Relaxed structures from a DFT study of H at the (11-23)[1-100] symmetric tilt grain boundary in hcp Ru

They can include metastable forms and reference structures, such as a clean host or a free molecule. Learned potentials proposed many of the starting structures, and made any amorphous part.

A bicrystal and its third vector (HRu156), relaxed in r2SCAN:
157
Lattice="7.0255 -5.8839 0.0003 7.0255 5.8839 0.001 0.0023 0.0016 26.0518" pbc="T T T"
Ru 4.682 -3.166 -0.001
Ru 9.365 -3.166 0.001
Ru 7.025 2.718 -0.001
Ru 1.206 0.244 0.579
Ru 5.89 0.245 0.58
Ru 10.573 0.244 0.579
Ru 6.912 -2.146 1.21
Ru 4.569 3.737 1.21
Ru 9.254 3.736 1.21
Ru 6.074 -4.634 1.687
Ru 3.732 1.25 1.688
Ru 8.415 1.249 1.688
Ru 4.515 -1.295 2.03
Ru 9.199 -1.294 2.032
Ru 6.857 4.59 2.031
Ru 8.395 -3.758 2.56
Ru 6.053 2.126 2.559
Ru 10.738 2.125 2.56
Ru 2.163 -0.334 3.082
Ru 6.846 -0.334 3.085
Ru 11.53 -0.335 3.084
Ru 6.06 -2.787 3.597
Ru 3.718 3.097 3.598
Ru 8.402 3.097 3.598
Ru 6.856 -5.277 4.08
Ru 4.514 0.607 4.081
Ru 9.197 0.607 4.081
Ru 3.721 -1.874 4.541
Ru 8.405 -1.875 4.544
Ru 6.063 4.009 4.544
Ru 2.16 1.543 5.034
Ru 6.844 1.542 5.034
Ru 11.528 1.543 5.034
Ru 1.384 -0.928 5.53
Ru 6.067 -0.927 5.532
Ru 10.751 -0.927 5.532
Ru 6.852 -3.404 6.019
Ru 4.509 2.48 6.021
Ru 9.194 2.479 6.02
Ru 3.721 0 6.511
Ru 8.404 0 6.511
Ru 13.087 0 6.51
Ru 4.51 -2.483 6.999
Ru 9.194 -2.479 7.003
Ru 6.85 3.405 7.002
Ru 1.385 0.929 7.492
Ru 6.066 0.927 7.49
Ru 10.75 0.926 7.49
Ru 2.161 -1.539 7.987
Ru 6.843 -1.541 7.987
Ru 11.528 -1.543 7.989
Ru 6.063 -4.013 8.474
Ru 3.721 1.874 8.484
Ru 8.405 1.876 8.474
Ru 4.513 -0.606 8.941
Ru 9.196 -0.607 8.944
Ru 6.857 5.276 8.937
Ru 3.72 -3.095 9.421
Ru 8.401 -3.096 9.424
Ru 6.059 2.788 9.428
Ru 2.161 0.333 9.941
Ru 6.847 0.337 9.933
Ru 11.528 0.331 9.941
Ru 6.052 -2.129 10.461
Ru 10.732 -2.124 10.464
Ru 8.396 3.759 10.464
Ru 6.857 -4.595 10.987
Ru 4.516 1.29 10.994
Ru 9.202 1.296 10.977
Ru 3.73 -1.261 11.329
Ru 8.4 -1.24 11.34
Ru 6.078 4.633 11.332
Ru 4.573 -3.741 11.81
Ru 9.234 -3.73 11.811
Ru 6.929 2.145 11.817
Ru 1.202 -0.256 12.435
Ru 5.918 -0.286 12.426
Ru 10.568 -0.227 12.458
Ru 7.015 -2.741 13.022
H 4.659 1.366 13.048
Ru 9.378 3.144 13.031
Ru 4.684 3.192 13.027
Ru 3.452 -0.286 13.623
Ru 8.166 -0.258 13.619
Ru 12.851 -0.228 13.597
Ru 4.795 -3.744 14.24
Ru 9.463 -3.74 14.235
Ru 7.158 2.15 14.24
Ru 5.637 -1.262 14.721
Ru 10.314 -1.253 14.721
Ru 7.991 4.64 14.713
Ru 7.191 -4.589 15.077
Ru 4.85 1.29 15.062
Ru 9.535 1.288 15.066
Ru 3.315 -2.131 15.591
Ru 7.996 -2.127 15.589
Ru 5.661 3.757 15.589
Ru 2.52 0.334 16.119
Ru 7.206 0.331 16.112
Ru 11.89 0.329 16.111
Ru 5.647 -3.097 16.629
Ru 10.333 -3.098 16.626
Ru 7.992 2.785 16.629
Ru 4.854 -0.609 17.11
Ru 9.536 -0.61 17.115
Ru 7.197 5.274 17.108
Ru 7.987 -4.011 17.579
Ru 5.646 1.872 17.569
Ru 10.33 1.869 17.577
Ru 2.525 -1.544 18.065
Ru 7.207 -1.542 18.065
Ru 11.89 -1.546 18.064
Ru 3.301 0.925 18.563
Ru 7.983 0.926 18.561
Ru 12.668 0.923 18.563
Ru 4.858 -2.485 19.052
Ru 9.543 -2.482 19.052
Ru 7.199 3.402 19.051
Ru 0.964 -0.003 19.541
Ru 5.647 -0.003 19.541
Ru 10.331 -0.003 19.542
Ru 7.199 -3.408 20.033
Ru 4.859 2.477 20.032
Ru 9.541 2.478 20.034
Ru 3.3 -0.93 20.52
Ru 7.984 -0.93 20.522
Ru 12.667 -0.929 20.521
Ru 2.524 1.54 21.019
Ru 7.207 1.54 21.019
Ru 11.891 1.54 21.018
Ru 5.647 -1.876 21.511
Ru 10.33 -1.877 21.509
Ru 7.988 4.007 21.509
Ru 7.196 -5.279 21.972
Ru 4.854 0.605 21.972
Ru 9.537 0.605 21.973
Ru 7.992 -2.789 22.455
Ru 5.65 3.095 22.454
Ru 10.334 3.094 22.455
Ru 2.522 -0.337 22.968
Ru 7.205 -0.337 22.97
Ru 11.889 -0.337 22.97
Ru 5.656 -3.761 23.492
Ru 3.315 2.123 23.493
Ru 7.998 2.123 23.493
Ru 4.853 -1.296 24.021
Ru 9.536 -1.295 24.022
Ru 7.194 4.588 24.02
Ru 7.979 -4.636 24.364
Ru 5.637 1.248 24.364
Ru 10.32 1.248 24.364
Ru 7.139 -2.151 24.843
Ru 4.799 3.734 24.842
Ru 9.481 3.735 24.843
Ru 3.478 0.243 25.475
Ru 8.162 0.242 25.476
Ru 12.846 0.242 25.476
